Relaxed structures from a DFT study of Y on Si's site in SiGe (F-43m)

They can include metastable forms and reference structures, such as a clean host or a free molecule. Learned potentials proposed many of the starting structures, and made any amorphous part.

A periodic cell (Ge128Si127Y, net moment 1 μB), relaxed in DD-r2SCAN (7.7% exact exchange):
256
Lattice="-11.077 11.077 11.077 11.077 -11.077 11.077 11.077 11.077 -11.077" pbc="T T T"
Si 9.691 9.695 -9.69
Ge 8.307 8.313 -8.304
Si 9.691 6.923 -6.919
Si 6.924 9.695 -6.92
Ge 8.312 5.534 -5.534
Ge 13.847 5.568 -5.506
Ge 5.541 8.305 -5.541
Ge 11.078 8.309 -5.535
Ge 8.321 11.079 -5.549
Ge 5.541 13.844 -5.54
Si 4.153 4.153 -4.154
Si 15.235 4.155 -4.15
Si 6.925 6.921 -4.153
Si 4.159 9.687 -4.154
Si 9.692 9.693 -4.154
Si 6.943 12.462 -4.171
Si 4.157 15.231 -4.153
Si 12.461 6.94 -4.133
Ge 2.768 2.769 -2.768
Ge 8.308 2.768 -2.768
Ge 13.847 2.769 -2.77
Ge 5.541 5.535 -2.769
Ge 11.077 5.537 -2.768
Ge 8.311 8.305 -2.769
Ge 5.571 11.075 -2.798
Ge 2.792 13.812 -2.776
Si 4.147 1.386 -1.377
Si 15.231 1.385 -1.385
Si 1.386 4.155 -1.383
Si 6.926 4.151 -1.384
Si 12.463 4.153 -1.386
Si 4.158 6.92 -1.385
Si 9.694 6.92 -1.384
Si 1.427 9.658 -1.395
Si 6.926 9.687 -1.385
Si 4.188 12.419 -1.395
Si 9.691 12.46 -1.383
Si 6.921 15.223 -1.377
Ge 2.767 0 0.005
Ge 8.309 0 0
Ge 13.838 0.007 -0.003
Ge 19.384 0.002 0.001
Ge 0.001 2.771 0.002
Ge 5.538 2.77 0.001
Ge 11.078 2.768 -0.002
Ge 16.615 2.768 0
Ge 2.77 5.54 0
Ge 8.317 5.528 0
Ge 13.845 5.537 0
Ge 0.005 8.313 0.006
Ge 5.559 8.286 0.004
Ge 11.076 8.308 0.001
Ge 2.848 10.998 -0.045
Ge 8.306 11.075 0
Ge 5.532 13.841 0.006
Ge 2.792 16.622 0.034
Ge 0 19.392 0
Y 1.073 12.771 1.073
Si 4.155 -1.385 1.385
Si 9.7 -1.378 1.383
Si 15.216 -1.37 1.387
Si 1.382 1.385 1.382
Si 6.923 1.384 1.383
Si 12.459 1.387 1.384
Si 18 1.386 1.386
Si 9.698 4.148 1.384
Si 15.224 4.146 1.384
Si -1.384 4.155 1.387
Si 4.154 4.155 1.384
Si 1.387 6.923 1.388
Si 6.938 6.907 1.383
Si 12.462 6.923 1.383
Si -1.396 9.658 1.428
Si 4.18 9.665 1.38
Si 9.691 9.692 1.384
Si 6.922 12.459 1.388
Si 4.187 15.241 1.427
Si 1.386 18.012 1.386
Ge 2.775 -2.767 2.776
Ge 8.321 -2.759 2.767
Ge 13.845 -2.771 2.769
Ge 0.004 0 2.767
Ge 5.539 0 2.768
Ge 11.081 0.002 2.769
Ge 16.616 0.001 2.769
Ge -2.769 2.769 2.769
Ge 2.762 2.772 2.762
Ge 8.307 2.768 2.767
Ge 13.843 2.765 2.769
Ge -0.001 5.54 2.771
Ge 5.539 5.54 2.768
Ge 11.077 5.538 2.768
Ge 16.605 5.525 2.767
Ge 2.77 8.31 2.771
Ge 8.306 8.307 2.768
Ge -0.045 10.999 2.848
Ge 5.536 11.076 2.771
Ge -2.777 13.812 2.793
Ge 2.846 13.89 2.848
Ge 0.033 16.622 2.793
Si -1.377 1.386 4.148
Si 4.139 1.382 4.139
Si 6.92 4.153 4.149
Si 9.692 6.925 4.149
Si 4.159 -4.154 4.16
Si 9.692 -4.154 4.154
Si 15.227 -4.156 4.157
Si 1.384 -1.385 4.155
Si 6.925 -1.388 4.151
Si 12.461 -1.386 4.154
Si 9.691 1.383 4.151
Si 15.231 1.385 4.154
Si -4.155 4.153 4.154
Si 1.383 4.155 4.154
Si 12.463 4.155 4.151
Si -1.386 6.92 4.159
Si 4.153 6.923 4.154
Si -4.155 9.687 4.16
Si 1.379 9.666 4.181
Si 6.922 9.693 4.154
Si -1.396 12.419 4.189
Si 4.18 12.466 4.181
Si -4.154 15.231 4.158
Si 1.426 15.241 4.188
Ge 8.311 -5.539 5.541
Ge 5.541 -2.767 5.542
Ge 11.078 -2.773 5.537
Ge 2.768 0 5.54
Ge 8.307 -0.004 5.533
Ge 13.852 -0.007 5.536
Ge 0 2.77 5.539
Ge 5.513 2.774 5.514
Ge 11.077 2.769 5.531
Ge -2.77 5.535 5.541
Ge 2.767 5.54 5.539
Ge 8.305 5.541 5.534
Ge 13.849 5.538 5.533
Ge -5.541 8.305 5.542
Ge 5.537 8.308 5.538
Ge 11.071 8.333 5.514
Ge 2.77 11.076 5.537
Ge 8.306 11.079 5.54
Ge -5.541 13.844 5.542
Ge 0.005 13.841 5.533
Ge 0.004 8.287 5.56
Ge -2.799 11.075 5.571
Ge 5.559 13.842 5.56
Si 9.694 -6.924 6.927
Si 6.925 -4.154 6.926
Si 12.461 -4.175 6.906
Si 4.15 -1.388 6.925
Si 9.691 -1.389 6.924
Si 1.383 1.384 6.923
Si 6.877 1.37 6.878
Si 12.463 1.383 6.912
Si -1.385 4.151 6.927
Si 4.148 4.153 6.921
Si 9.692 4.153 6.914
Si -4.154 6.921 6.926
Si 1.382 6.908 6.939
Si 6.922 6.923 6.923
Si 12.475 6.968 6.878
Si -6.921 9.696 6.925
Si -1.386 9.687 6.927
Si 4.153 9.693 6.923
Si 9.692 9.698 6.921
Si -4.172 12.462 6.944
Si 1.387 12.459 6.923
Si 6.938 12.464 6.939
Si -1.378 15.223 6.922
Ge 8.248 2.764 8.249
Ge 11.082 5.597 8.249
Ge 8.317 -8.308 8.318
Ge 5.541 -5.539 8.312
Ge 11.077 -5.539 8.309
Ge 2.767 -2.759 8.322
Ge 8.312 -2.774 8.313
Ge 13.847 -2.802 8.279
Ge -0.001 0 8.309
Ge 5.533 -0.004 8.308
Ge 11.11 -0.024 8.301
Ge -2.769 2.768 8.309
Ge 2.767 2.768 8.308
Ge -5.535 5.534 8.312
Ge 0 5.528 8.318
Ge 5.533 5.541 8.306
Ge -8.304 8.313 8.308
Ge -2.77 8.305 8.312
Ge 2.767 8.307 8.307
Ge 8.305 8.313 8.306
Ge -5.549 11.079 8.322
Ge -0.001 11.075 8.307
Ge 5.539 11.079 8.307
Si 9.619 1.33 9.62
Si 12.515 4.227 9.62
Si 9.698 -9.692 9.699
Si 6.926 -6.924 9.695
Si 4.153 -4.154 9.693
Si 9.699 -4.152 9.7
Si 1.383 -1.378 9.7
Si 6.923 -1.389 9.692
Si 4.15 1.383 9.691
Si 1.383 4.148 9.698
Si 6.913 4.153 9.693
Si -6.92 6.923 9.692
Si -1.385 6.919 9.695
Si 4.148 6.925 9.693
Si 9.692 6.932 9.693
Si -9.691 9.695 9.692
Si -4.154 9.693 9.693
Si 1.383 9.692 9.692
Si 6.92 9.698 9.693
Si -1.384 12.46 9.691
Ge 10.536 3.31 10.537
Ge 8.308 -5.539 11.078
Ge 5.536 -2.773 11.079
Ge 2.768 0.002 11.082
Ge 8.3 -0.023 11.111
Ge -0.003 2.767 11.079
Ge 5.531 2.769 11.078
Ge -2.769 5.537 11.078
Ge 2.767 5.538 11.078
Ge 8.248 5.597 11.083
Ge -5.535 8.309 11.079
Ge 0 8.307 11.077
Ge 5.513 8.333 11.072
Si 6.905 -4.174 12.461
Si 4.153 -1.386 12.462
Si 1.383 1.387 12.459
Si 6.911 1.383 12.463
Si -1.386 4.153 12.464
Si 4.15 4.155 12.464
Si 9.619 4.227 12.516
Si -4.134 6.94 12.461
Si 1.383 6.923 12.463
Si 6.877 6.968 12.476
Ge 2.769 -2.77 13.846
Ge 8.278 -2.802 13.848
Ge -0.004 0.007 13.839
Ge -2.771 2.769 13.848
Ge 2.768 2.765 13.844
Ge -0.001 5.537 13.846
Ge -5.507 5.567 13.848
Ge 5.535 -0.007 13.853
Ge 5.533 5.538 13.85
Si 4.156 -4.156 15.228
Si 1.387 -1.37 15.217
Si -1.386 1.385 15.232
Si 4.153 1.385 15.232
Si 1.383 4.146 15.225
Si -4.151 4.155 15.236
Ge 2.769 0.001 16.617
Ge -0.001 2.768 16.616
Ge 2.767 5.525 16.605
Si 1.385 1.386 18.001
Ge 0.001 0.002 19.385

A periodic cell (Ge128Si127Y, charge -1), relaxed in DD-r2SCAN (7.7% exact exchange):
256
Lattice="-11.077 11.077 11.077 11.077 -11.077 11.077 11.077 11.077 -11.077" pbc="T T T"
Si 9.69 9.69 -9.692
Ge 8.302 8.316 -8.301
Si 9.69 6.926 -6.919
Si 6.925 9.698 -6.917
Si 12.461 9.69 -6.924
Ge 8.31 5.535 -5.536
Ge 13.849 5.56 -5.508
Ge 5.539 8.306 -5.539
Ge 11.075 8.312 -5.534
Ge 8.318 11.083 -5.544
Ge 5.542 13.848 -5.542
Si 4.15 4.153 -4.151
Si 6.925 6.921 -4.154
Si 4.159 9.687 -4.152
Si 9.692 9.696 -4.151
Si 6.938 12.464 -4.167
Si 4.157 15.232 -4.157
Si 15.236 4.155 -4.149
Si 12.458 6.936 -4.138
Ge 2.766 2.769 -2.766
Ge 8.311 2.769 -2.77
Ge 5.541 5.534 -2.768
Ge 11.076 5.535 -2.77
Ge 8.312 8.304 -2.768
Ge 5.569 11.074 -2.791
Ge 2.806 13.814 -2.771
Si 4.147 1.385 -1.377
Si 20.768 1.383 -1.385
Si 1.385 4.156 -1.382
Si 6.927 4.151 -1.385
Si 12.462 4.151 -1.387
Si 4.159 6.919 -1.386
Si 9.695 6.918 -1.385
Si 15.227 6.92 -1.384
Si 1.435 9.665 -1.389
Si 6.927 9.686 -1.386
Si 4.18 12.41 -1.389
Si 9.69 12.461 -1.382
Si 6.917 15.222 -1.376
Si 1.454 15.268 -1.422
Si 1.384 20.767 -1.386
Ge 2.765 -0.002 0.002
Ge 8.31 0.002 0
Ge 13.834 0.011 -0.001
Ge 19.383 -0.002 0
Ge 5.538 2.77 0.002
Ge 11.073 2.772 -0.001
Ge 16.615 2.767 -0.001
Ge 2.77 5.541 0.002
Ge 8.309 5.536 0.002
Ge 13.843 5.535 0
Ge 0.004 8.32 0.005
Ge 5.54 8.305 0.004
Ge 11.075 8.307 0.002
Ge 2.778 11.067 -0.005
Ge 8.305 11.076 0.002
Ge 5.525 13.841 0.006
Ge 2.806 16.618 0.032
Y 0.915 12.93 0.916
Si 9.7 -1.379 1.384
Si 15.212 -1.366 1.386
Si 1.377 1.384 1.378
Si 6.923 1.384 1.385
Si 12.454 1.391 1.385
Si 18 1.384 1.385
Si 15.225 4.146 1.384
Si -1.383 4.155 1.386
Si 4.154 4.156 1.385
Si 9.691 4.154 1.386
Si 1.385 6.928 1.386
Si 6.924 6.921 1.381
Si 12.461 6.922 1.385
Si -1.391 9.665 1.436
Si 4.149 9.697 1.366
Si 9.69 9.691 1.385
Si 6.918 12.46 1.386
Si 4.18 15.236 1.436
Si 1.385 18 1.386
Si -1.423 15.268 1.456
Ge 2.772 -2.773 2.773
Ge 8.318 -2.764 2.763
Ge 13.844 -2.768 2.771
Ge 0.001 -0.002 2.766
Ge 5.537 -0.002 2.768
Ge 11.078 0.003 2.771
Ge 16.614 0.002 2.771
Ge -2.767 2.769 2.767
Ge 2.757 2.77 2.758
Ge 8.306 2.769 2.771
Ge 13.842 2.767 2.771
Ge 0.001 5.541 2.771
Ge 5.538 5.543 2.77
Ge 11.076 5.539 2.771
Ge 16.609 5.528 2.763
Ge 2.766 8.321 2.767
Ge 8.303 8.307 2.77
Ge -0.007 11.067 2.779
Ge 5.525 11.079 2.767
Ge -2.773 13.814 2.807
Ge 8.305 13.844 2.771
Ge 2.778 13.852 2.779
Ge 0.031 16.618 2.807
Si 6.925 -1.391 4.148
Si -1.377 1.385 4.148
Si 4.135 1.383 4.136
Si 1.366 9.697 4.149
Si 4.149 12.48 4.149
Si 4.159 -4.156 4.16
Si 15.224 -4.156 4.16
Si 12.461 -1.384 4.156
Si 9.69 1.384 4.156
Si 15.23 1.385 4.156
Si -4.152 4.153 4.151
Si 1.385 4.156 4.154
Si 6.921 4.156 4.154
Si 12.461 4.155 4.156
Si -1.387 6.918 4.16
Si 4.15 6.931 4.15
Si 9.69 6.924 4.154
Si -4.153 9.686 4.16
Si 6.915 9.696 4.15
Si -1.391 12.41 4.181
Si 9.69 12.46 4.154
Si -4.158 15.232 4.158
Si 1.435 15.236 4.181
Ge 8.312 -5.54 5.542
Ge 5.54 -2.768 5.54
Ge 11.075 -2.774 5.535
Ge 2.767 -0.002 5.538
Ge 8.302 -0.007 5.53
Ge 13.849 -0.003 5.543
Ge 0.001 2.77 5.539
Ge 5.509 2.771 5.509
Ge 11.074 2.771 5.539
Ge -2.769 5.534 5.542
Ge 2.77 5.543 5.539
Ge 8.315 5.53 5.547
Ge 13.852 5.543 5.53
Ge -5.54 8.306 5.54
Ge 0.003 8.305 5.541
Ge 5.54 8.305 5.54
Ge 11.074 8.337 5.509
Ge 2.766 11.079 5.525
Ge 8.303 11.075 5.539
Ge -5.543 13.848 5.543
Ge 0.005 13.841 5.526
Ge 5.54 13.842 5.541
Ge -2.792 11.074 5.569
Si 9.695 -6.923 6.928
Si 6.925 -4.154 6.926
Si 12.458 -4.17 6.91
Si 4.147 -1.391 6.926
Si 9.69 -1.389 6.92
Si 1.384 1.384 6.924
Si 6.871 1.367 6.872
Si 12.462 1.384 6.923
Si 9.7 4.145 6.942
Si -1.385 4.151 6.928
Si 4.153 4.156 6.922
Si -4.155 6.92 6.926
Si 1.38 6.921 6.925
Si 6.926 6.919 6.927
Si 12.478 6.974 6.872
Si -6.918 9.698 6.926
Si -1.387 9.686 6.928
Si 4.15 9.696 6.915
Si 9.69 9.692 6.922
Si -4.168 12.464 6.939
Si 1.385 12.46 6.918
Si 6.924 12.465 6.925
Si -1.377 15.222 6.917
Ge 8.309 -8.31 8.31
Ge 5.542 -5.54 8.312
Ge 11.076 -5.538 8.311
Ge 2.762 -2.764 8.318
Ge 8.31 -2.772 8.311
Ge 13.849 -2.8 8.286
Ge 0 0.002 8.311
Ge 5.529 -0.007 8.303
Ge 11.108 -0.038 8.306
Ge 8.264 2.721 8.265
Ge -2.771 2.769 8.311
Ge 2.77 2.769 8.307
Ge -5.537 5.535 8.311
Ge 0.001 5.537 8.31
Ge 5.546 5.53 8.316
Ge 11.124 5.581 8.265
Ge -8.302 8.316 8.303
Ge -2.769 8.304 8.312
Ge 2.77 8.307 8.303
Ge 8.315 8.299 8.316
Ge -5.545 11.083 8.318
Ge 0.001 11.075 8.305
Ge 5.538 11.075 8.303
Ge 11.076 11.075 8.307
Ge 2.77 13.844 8.305
Si 6.927 -6.924 9.695
Si 9.7 -4.148 9.701
Si 1.383 -1.379 9.7
Si 6.919 -1.389 9.691
Si 9.654 1.314 9.655
Si 4.155 1.384 9.691
Si 6.941 4.145 9.701
Si 1.385 4.154 9.692
Si -6.92 6.926 9.691
Si -1.385 6.918 9.696
Si 4.153 6.924 9.69
Si 9.7 6.905 9.701
Si -4.152 9.696 9.693
Si 1.385 9.692 9.69
Si 6.921 9.692 9.69
Si -1.383 12.46 9.691
Si 4.154 12.46 9.69
Ge 10.31 3.536 10.311
Ge 11.073 -8.307 11.074
Ge 8.311 -5.538 11.077
Ge 5.534 -2.774 11.075
Ge 2.771 0.003 11.079
Ge 8.305 -0.038 11.109
Ge -0.001 2.772 11.074
Ge 5.538 2.771 11.075
Ge -2.771 5.535 11.077
Ge 2.77 5.539 11.077
Ge 8.264 5.581 11.125
Ge -5.535 8.311 11.075
Ge 0.001 8.307 11.076
Ge 5.509 8.337 11.075
Ge 11.074 8.307 11.075
Si 6.909 -4.17 12.459
Si 4.155 -1.384 12.461
Si 1.384 1.391 12.455
Si 6.922 1.384 12.463
Si -1.387 4.151 12.463
Si 4.155 4.155 12.462
Si -4.139 6.936 12.459
Si 1.384 6.923 12.462
Si 6.871 6.974 12.479
Si -6.924 9.69 12.462
Ge 2.77 -2.769 13.845
Ge 8.285 -2.8 13.849
Ge -0.002 0.011 13.835
Ge 5.542 -0.004 13.85
Ge 2.77 2.767 13.843
Ge 0 5.535 13.844
Ge -5.508 5.56 13.85
Ge 5.529 5.544 13.853
Si 4.159 -4.157 15.225
Si 1.385 -1.367 15.213
Si 4.155 1.385 15.23
Si 1.383 4.146 15.225
Si -4.15 4.155 15.237
Si -1.385 6.921 15.228
Ge 2.77 0.001 16.615
Ge -0.002 2.767 16.616
Ge 2.762 5.528 16.61
Si 1.384 1.384 18.001

A periodic cell (Ge128Si127Y, charge +1), relaxed in r2SCAN:
256
Lattice="-11.0935 11.0935 11.0935 11.0935 -11.0935 11.0935 11.0935 11.0935 -11.0935" pbc="T T T"
Ge 8.315 8.333 -8.316
Ge 8.312 13.866 -8.313
Si 9.7 6.952 -6.917
Si 6.931 9.716 -6.93
Si 6.927 15.257 -6.926
Ge 5.553 8.313 -5.552
Ge 8.335 11.091 -5.553
Ge 8.321 5.546 -5.543
Ge 11.097 8.328 -5.538
Ge 5.54 13.867 -5.535
Si 4.155 4.153 -4.153
Si 6.935 6.931 -4.155
Si 12.484 6.927 -4.169
Si 9.713 9.711 -4.153
Si 6.963 12.492 -4.177
Si 4.163 15.257 -4.131
Ge 2.77 2.769 -2.767
Ge 5.554 5.533 -2.774
Ge 11.1 5.538 -2.786
Ge 16.636 5.543 -2.777
Ge 8.333 8.312 -2.774
Ge 13.864 8.314 -2.777
Ge 5.596 11.069 -2.814
Ge 2.752 13.846 -2.753
Si 20.795 1.389 -1.388
Si 6.945 4.146 -1.389
Si 1.382 4.153 -1.383
Si 12.484 4.156 -1.393
Si 18.023 4.158 -1.39
Si 4.17 6.911 -1.376
Si 9.72 6.921 -1.389
Si 15.251 6.93 -1.39
Si 6.955 9.696 -1.376
Si 12.482 9.701 -1.388
Si 4.231 12.474 -1.399
Ge 3.217 10.649 -0.242
Ge 2.781 0.002 0.004
Ge 13.857 0.009 -0.008
Ge 19.406 0.006 -0.001
Ge 5.553 2.767 -0.001
Ge 11.102 2.764 -0.008
Ge 16.636 2.773 -0.003
Ge 2.773 5.532 0.004
Ge 8.356 5.51 -0.008
Ge 13.866 5.543 -0.003
Ge 5.63 8.236 0.001
Ge -0.019 8.304 0.033
Ge 11.099 8.313 -0.001
Ge 8.334 11.093 0.004
Ge 5.562 13.885 0.033
Ge 2.791 16.656 0.033
Ge -0.001 19.427 0.004
Y 1.386 12.48 0.528
Si 4.166 -1.384 1.392
Si 9.711 -1.382 1.385
Si 15.231 -1.365 1.393
Si 20.793 -1.377 1.387
Si 1.386 1.386 1.383
Si 6.938 1.382 1.387
Si 12.48 1.386 1.387
Si 18.022 1.391 1.387
Si 9.728 4.138 1.393
Si -1.393 4.157 1.392
Si 4.166 4.15 1.387
Si 15.248 4.155 1.385
Si 1.391 6.916 1.393
Si 6.993 6.873 1.405
Si 12.484 6.928 1.387
Si -1.39 9.703 1.435
Si 9.716 9.7 1.387
Si 6.95 12.475 1.393
Si 4.163 15.257 1.435
Si 1.382 18.043 1.393
Si 4.303 9.563 1.501
Ge 0.058 11.152 2.675
Ge 2.715 13.808 2.675
Ge 2.78 -2.768 2.78
Ge 8.329 -2.764 2.774
Ge 13.86 -2.77 2.775
Ge 0.003 0.001 2.771
Ge 5.554 0.001 2.781
Ge 11.095 0.001 2.773
Ge 16.636 0.006 2.775
Ge 2.77 2.772 2.771
Ge 8.323 2.767 2.775
Ge 13.865 2.772 2.773
Ge -0.007 5.541 2.78
Ge 5.551 5.534 2.777
Ge 11.099 5.543 2.775
Ge 16.63 5.537 2.774
Ge 2.755 8.289 2.809
Ge 8.332 8.315 2.777
Ge 13.865 8.312 2.781
Ge 5.577 11.111 2.809
Ge -2.804 13.849 2.809
Ge 0.017 16.671 2.809
Si 1.355 9.738 4.126
Si -1.355 12.449 4.126
Si 4.128 12.511 4.126
Si 1.417 15.222 4.126
Si 4.164 -4.162 4.161
Si 9.703 -4.154 4.168
Si 15.243 -4.159 4.163
Si 1.386 -1.384 4.161
Si 6.939 -1.39 4.168
Si 12.473 -1.387 4.163
Si -1.381 1.39 4.155
Si 4.153 1.383 4.155
Si 9.706 1.38 4.163
Si 15.253 1.393 4.163
Si 6.935 4.15 4.163
Si 1.387 4.157 4.161
Si 12.486 4.16 4.163
Si -1.392 6.934 4.161
Si 4.166 6.914 4.177
Si 9.716 6.931 4.163
Si 15.256 6.927 4.168
Si -4.159 9.702 4.161
Si 6.952 9.7 4.177
Ge 8.32 -5.546 5.55
Ge 5.547 -2.774 5.55
Ge 2.772 0 5.549
Ge 13.869 -0.003 5.541
Ge 0.001 2.773 5.549
Ge 5.531 2.776 5.54
Ge 11.09 2.776 5.541
Ge -2.774 5.547 5.55
Ge 8.313 5.553 5.541
Ge -5.547 8.319 5.55
Ge 0.004 8.329 5.53
Ge 11.09 8.335 5.54
Ge -2.765 11.098 5.53
Ge 2.767 11.099 5.518
Ge 0.006 13.86 5.518
Ge 5.537 13.862 5.53
Ge 2.768 16.631 5.53
Ge 11.092 -2.768 5.559
Ge 8.326 -0.001 5.559
Ge 2.769 5.538 5.555
Ge 13.867 5.54 5.559
Ge 5.545 8.321 5.55
Ge 8.328 11.097 5.555
Ge -5.556 13.863 5.555
Si 6.932 -4.161 6.936
Si 12.467 -4.19 6.917
Si 4.155 -1.391 6.933
Si 15.256 -1.39 6.923
Si 1.386 1.386 6.935
Si 6.903 1.374 6.917
Si 12.48 1.386 6.924
Si -1.383 4.164 6.933
Si 4.153 4.155 6.941
Si 9.703 4.163 6.923
Si -4.16 6.934 6.936
Si 1.382 6.94 6.925
Si 6.931 6.935 6.939
Si 12.492 6.963 6.917
Si -6.93 9.711 6.933
Si -1.386 9.708 6.922
Si 4.15 9.716 6.919
Si 9.711 9.713 6.941
Si -4.154 12.475 6.925
Si 1.386 12.48 6.918
Si 6.926 12.484 6.925
Si -1.377 15.243 6.919
Si 4.158 15.252 6.922
Si 9.703 -1.391 6.963
Ge 11.088 -5.558 8.325
Ge 8.313 -2.78 8.337
Ge 13.891 -2.823 8.28
Ge 0.004 0.002 8.326
Ge 5.536 -0.006 8.325
Ge 11.114 0.021 8.341
Ge -2.763 2.779 8.325
Ge 2.768 2.77 8.326
Ge 8.27 2.797 8.28
Ge -5.541 5.553 8.337
Ge 0.002 5.553 8.316
Ge 5.533 5.555 8.319
Ge 11.069 5.596 8.28
Ge -8.315 8.33 8.325
Ge -2.77 8.323 8.317
Ge 2.766 8.328 8.308
Ge 8.312 8.333 8.319
Ge -5.541 11.095 8.316
Ge 0.001 11.094 8.308
Ge 5.538 11.1 8.308
Ge -2.766 13.86 8.308
Ge 2.772 13.865 8.308
Ge 8.313 13.864 8.316
Si 9.706 -4.169 9.713
Si 12.485 -1.458 9.694
Si 6.924 -1.388 9.713
Si -1.38 1.39 9.711
Si 4.152 1.382 9.711
Si 9.635 1.392 9.694
Si -4.152 4.16 9.713
Si 1.384 4.165 9.706
Si 6.911 4.171 9.717
Si 12.474 4.231 9.694
Si -6.933 6.942 9.713
Si -1.385 6.936 9.703
Si 4.146 6.945 9.704
Si 9.695 6.955 9.717
Si -9.703 9.714 9.711
Si -4.157 9.708 9.703
Si 1.382 9.71 9.7
Si 6.921 9.72 9.704
Si -6.929 12.477 9.706
Si -1.383 12.476 9.7
Si 4.156 12.484 9.7
Ge 10.649 3.217 10.852
Ge 11.085 -8.322 11.098
Ge 8.313 -5.554 11.097
Ge 5.539 -2.78 11.097
Ge 2.771 -0.008 11.098
Ge 8.304 -0.019 11.127
Ge 0.001 2.781 11.098
Ge 5.532 2.773 11.098
Ge -2.767 5.553 11.097
Ge 2.767 5.553 11.093
Ge 8.236 5.63 11.094
Ge -5.541 8.327 11.097
Ge 0 8.324 11.09
Ge 5.51 8.356 11.085
Ge -2.77 11.094 11.09
Si 6.919 -4.174 12.48
Si 4.156 -1.393 12.486
Si 1.386 1.386 12.476
Si 6.916 1.391 12.487
Si -1.384 4.166 12.486
Si 4.15 4.166 12.481
Si -4.147 6.947 12.48
Si 1.381 6.938 12.481
Si 6.872 6.994 12.498
Si 9.563 4.303 12.595
Ge 8.299 -2.795 13.864
Ge 0.001 0.003 13.864
Ge 5.54 -0.007 13.873
Ge -2.768 2.78 13.873
Ge 2.772 2.77 13.864
Ge -5.526 5.567 13.864
Ge 0.001 5.554 13.874
Ge 5.533 5.551 13.871
Si 1.39 -1.38 15.249
Si 1.383 4.153 15.249
Si -1.384 1.386 15.254
Si 4.157 1.387 15.254
Si -4.162 4.165 15.254
Si 6.914 4.166 15.27
Ge 2.772 0.001 16.642
Ge 0 2.772 16.642
Ge 2.776 5.531 16.634
Si 1.386 1.386 18.029
Si -1.391 4.156 18.026
Ge 0.002 0.004 19.42
